Relaxed structures from a DFT study of the etch step (*N)2(*NH)SiF + HF(g) → (*N)2SiF2···*NH2 (HF adding across the Si-N back bond (to *NH)) on β-Si3N4(0001) with 6.0 F and 6.0 NH per nm²

They can include metastable forms, forms that only their symmetry keeps from distorting, and reference structures, such as a clean host or a free molecule. Many lattices were held, and may come from another functional. Learned potentials proposed many of the starting structures, and made any amorphous part.

A slab (10 F, 28 H, 60 N and 45 Si atoms), relaxed in r2SCAN+rVV10 with the first 60 atoms held:
143
Lattice="13.1581 0 0 -6.5791 11.3953 0 0 0 22.5" pbc="T T F"
H 10.907 0.976 6
H 6.859 1.361 6
H 1.971 1.461 6
H 4.328 4.775 6
H 0.28 5.159 6
H 8.55 5.26 6
H -2.251 8.573 6
H 6.859 8.958 6
H 1.971 9.058 6
H 4.546 1.866 6.36
H -0.657 2.727 6.36
H 9.269 3.005 6.359
H -2.033 5.664 6.36
H 5.922 6.525 6.36
H 2.689 6.803 6.359
H 4.546 9.463 6.36
H -0.657 10.323 6.36
H -3.89 10.602 6.359
N 8.772 0 7.197
Si 10.487 0.212 7.197
Si 7.731 1.379 7.197
Si 1.52 2.207 7.197
N -0.203 2.392 7.197
N 4.609 2.426 7.197
N 8.752 2.779 7.197
N 2.193 3.798 7.197
Si 3.908 4.011 7.197
Si 1.152 5.177 7.197
Si 8.099 6.006 7.197
N -1.97 6.225 7.197
N 6.376 6.191 7.197
N 2.173 6.577 7.197
N -4.386 7.597 7.197
Si -2.672 7.809 7.197
Si 7.731 8.975 7.197
Si 1.52 9.804 7.197
N -0.203 9.989 7.197
N 4.609 10.023 7.197
N -4.406 10.375 7.197
N 4.386 0 8.649
N 10.985 1.02 8.649
N 1.97 1.372 8.649
N 6.783 1.406 8.649
Si 5.059 1.591 8.649
Si -1.152 2.42 8.649
Si 9.251 3.586 8.649
N -2.193 3.799 8.649
N 4.406 4.818 8.649
N 0.203 5.205 8.649
N 8.549 5.171 8.649
Si -1.52 5.389 8.649
Si 5.427 6.218 8.649
Si 2.672 7.384 8.649
N 4.386 7.597 8.649
N -2.173 8.617 8.649
N 1.97 8.969 8.649
N 6.782 9.003 8.649
Si 5.059 9.188 8.649
Si -1.152 10.017 8.649
Si -3.908 11.183 8.649
N 8.773 0.001 10.104
Si 10.489 0.202 10.089
Si 7.738 1.386 10.092
Si 1.51 2.211 10.092
N -0.219 2.385 10.103
N 4.623 2.418 10.102
N 8.756 2.793 10.104
N 2.193 3.798 10.101
Si 3.909 4.001 10.091
Si 1.16 5.184 10.091
Si 8.09 6.009 10.091
N -1.958 6.215 10.103
N 6.361 6.182 10.102
N 2.176 6.593 10.104
N -4.386 7.596 10.1
Si -2.67 7.8 10.091
Si 7.739 8.981 10.091
Si 1.509 9.808 10.091
N -0.219 9.986 10.104
N 4.621 10.014 10.103
N -4.404 10.391 10.105
N 10.952 1.03 11.535
N 1.989 1.398 11.535
N 6.791 1.37 11.534
N 4.37 4.828 11.534
N 0.214 5.172 11.534
N 8.577 5.196 11.534
N -2.212 8.629 11.533
N 1.996 8.997 11.535
N 6.792 8.96 11.531
Si 5.073 1.59 11.569
Si -1.157 2.408 11.572
Si 9.247 3.602 11.57
Si -1.502 5.39 11.57
Si 5.419 6.203 11.569
Si 2.665 7.402 11.57
Si 5.08 9.182 11.567
Si -1.167 10.006 11.569
Si -3.921 11.197 11.576
N 4.381 0.002 11.67
N -2.189 3.798 11.676
N 4.386 7.596 11.67
N 4.613 2.502 12.943
N 8.692 2.74 12.943
N 6.44 6.146 12.942
N -1.966 6.303 12.942
N 2.105 6.551 12.946
N -0.146 9.951 12.943
N 4.615 10.095 12.942
N -4.488 10.344 12.948
Si 10.454 0.217 12.961
Si 7.723 1.353 12.979
Si 1.555 2.222 12.981
N -0.138 2.355 12.954
Si 3.887 4.031 12.98
Si 1.151 5.155 12.976
Si 8.127 6.018 12.978
Si -2.696 7.83 12.979
Si 7.72 8.945 12.982
Si 1.539 9.813 12.98
N 8.768 0 13.131
N 2.194 3.806 13.129
N -4.386 7.597 13.127
H 4.616 1.972 13.807
H -0.571 2.748 13.784
H 9.093 3.057 13.819
H -1.933 5.785 13.812
H 5.977 6.396 13.809
H 2.548 6.833 13.813
H 4.651 9.574 13.812
H -0.616 10.173 13.814
H -4.137 10.69 13.835
F 2.097 1.409 14.237
F 0.183 5.12 14.246
F 8.63 5.195 14.25
F 6.746 8.891 14.239
F 10.935 1.041 14.263
F 6.769 1.333 14.256
F 4.346 4.876 14.252
F -2.23 8.667 14.253
F 2.041 8.998 14.255
H 12.35 0.48 15.169
F 13.05 0.131 15.673
